Relaxed structures: P63/mmc Os(0001) on I41md TaP(001)

9 cells of Os(0001) on 5 of TaP(001), with [1-100] along [1-10]; the film is strained by −0.7% and −4.5% in the plane and +1.3% along its normal. The learned potential PET-MAD placed the film on the substrate, for up to three pairs of terminations. DFT then relaxed up to 6 Å on each side of the interface, with the rest of the substrate held and the rest of the film rigid, and the same atoms of each slab alone.

The interface (Os54P25Ta25), relaxed in r2SCAN+rVV10:
104
Lattice="3.3177 3.3177 0 -9.9531 6.6354 0 0 0 40.32" pbc="T T F"
P -1.655 1.647 7.443
P -4.973 4.965 7.443
P -1.655 4.965 7.443
P -8.29 8.282 7.443
P -4.973 8.282 7.443
Ta -3.311 3.305 8.358
Ta 0.007 3.304 8.358
Ta -6.629 6.622 8.358
Ta -3.311 6.622 8.358
Ta -6.629 9.94 8.358
P 0.003 1.648 10.297
P -6.633 4.966 10.297
P -3.315 4.966 10.297
P 0.003 4.966 10.297
P -6.633 8.284 10.297
Ta -1.658 3.307 11.264
Ta 1.66 3.307 11.264
Ta -8.293 6.625 11.264
Ta -4.976 6.625 11.264
Ta -1.658 6.625 11.264
P 0 0 13.139
P -3.318 3.318 13.139
P 0 3.318 13.139
P -6.635 6.635 13.139
P -3.318 6.635 13.139
Ta -1.659 1.659 14.082
Ta 1.659 1.659 14.082
Ta -4.976 4.976 14.082
Ta -1.659 4.976 14.082
Ta -4.976 8.294 14.082
P -1.654 3.323 15.976
P 1.655 3.315 15.978
P -8.294 6.636 15.97
P -4.968 6.638 15.978
P -1.66 6.634 15.977
Ta -0.002 1.651 16.909
Ta -6.629 4.986 16.911
Ta -3.314 4.97 16.921
Ta 0.004 4.987 16.92
Ta -6.634 8.294 16.913
P -1.642 1.688 18.823
P -4.995 4.96 18.825
P -1.654 4.982 18.837
P -8.331 8.253 18.816
P -4.942 8.34 18.821
Ta -3.313 3.327 19.782
Ta 0.047 3.335 19.781
Ta 3.259 3.269 19.765
Ta -3.353 6.622 19.783
Ta -6.59 6.692 19.766
Os 0.752 0.943 22.091
Os -1.11 2.81 22.138
Os 1.498 3.513 22.126
Os -5.495 3.865 22.123
Os -2.939 4.639 22.117
Os -0.317 5.325 22.12
Os -7.334 5.712 22.116
Os -4.788 6.495 22.132
Os -6.596 8.305 22.112
Os -2.179 1.684 24.288
Os 0.402 2.424 24.274
Os 2.992 3.17 24.259
Os -4.018 3.536 24.275
Os -1.445 4.267 24.28
Os -5.869 5.372 24.276
Os -3.279 6.119 24.275
Os -7.712 7.219 24.267
Os -5.129 7.956 24.286
Os 0.767 0.946 26.438
Os -1.074 2.788 26.437
Os 1.506 3.527 26.438
Os -5.499 3.898 26.44
Os -2.92 4.635 26.439
Os -0.342 5.374 26.437
Os -7.347 5.74 26.434
Os -4.76 6.476 26.438
Os -6.609 8.323 26.436
Os -2.182 1.684 28.656
Os 0.398 2.422 28.656
Os 2.979 3.159 28.656
Os -4.026 3.527 28.656
Os -1.445 4.265 28.656
Os -5.869 5.371 28.656
Os -3.288 6.108 28.656
Os -7.712 7.214 28.656
Os -5.131 7.951 28.656
Os 0.761 0.94 30.861
Os -1.082 2.784 30.861
Os 1.498 3.521 30.861
Os -5.506 3.889 30.861
Os -2.925 4.627 30.861
Os -0.345 5.364 30.861
Os -7.349 5.733 30.861
Os -4.768 6.47 30.861
Os -6.612 8.313 30.861
Os -2.171 1.697 32.978
Os 0.41 2.434 32.978
Os 2.99 3.171 32.978
Os -4.014 3.54 32.978
Os -1.433 4.277 32.978
Os -5.857 5.383 32.978
Os -3.276 6.12 32.978
Os -7.7 7.226 32.978
Os -5.12 7.964 32.978

The strained slab of P63/mmc Os(0001) alone (Os54), relaxed in r2SCAN+rVV10:
54
Lattice="3.3177 3.3177 0 -9.9531 6.6354 0 0 0 24" pbc="T T F"
Os 0.784 0.974 6.581
Os -1.06 2.817 6.581
Os 1.521 3.554 6.581
Os -5.483 3.923 6.581
Os -2.903 4.66 6.581
Os -0.322 5.397 6.581
Os -7.326 5.766 6.581
Os -4.746 6.503 6.581
Os -6.589 8.347 6.581
Os -2.156 1.718 8.689
Os 0.425 2.455 8.689
Os 3.005 3.192 8.689
Os -3.999 3.561 8.689
Os -1.419 4.298 8.689
Os -5.842 5.404 8.689
Os -3.262 6.141 8.689
Os -7.685 7.247 8.689
Os -5.105 7.984 8.689
Os 0.785 0.972 10.87
Os -1.058 2.815 10.87
Os 1.522 3.552 10.87
Os -5.482 3.921 10.87
Os -2.901 4.658 10.87
Os -0.321 5.395 10.87
Os -7.325 5.764 10.87
Os -4.744 6.501 10.87
Os -6.588 8.344 10.87
Os -2.171 1.701 13.089
Os 0.41 2.439 13.089
Os 2.99 3.176 13.089
Os -4.014 3.545 13.089
Os -1.433 4.282 13.089
Os -5.857 5.388 13.089
Os -3.276 6.125 13.089
Os -7.7 7.231 13.089
Os -5.12 7.968 13.089
Os 0.773 0.957 15.294
Os -1.07 2.801 15.294
Os 1.51 3.538 15.294
Os -5.494 3.907 15.294
Os -2.914 4.644 15.294
Os -0.333 5.381 15.294
Os -7.337 5.75 15.294
Os -4.757 6.487 15.294
Os -6.6 8.33 15.294
Os -2.159 1.714 17.411
Os 0.422 2.451 17.411
Os 3.002 3.188 17.411
Os -4.002 3.557 17.411
Os -1.422 4.294 17.411
Os -5.845 5.4 17.411
Os -3.265 6.138 17.411
Os -7.688 7.244 17.411
Os -5.108 7.981 17.411
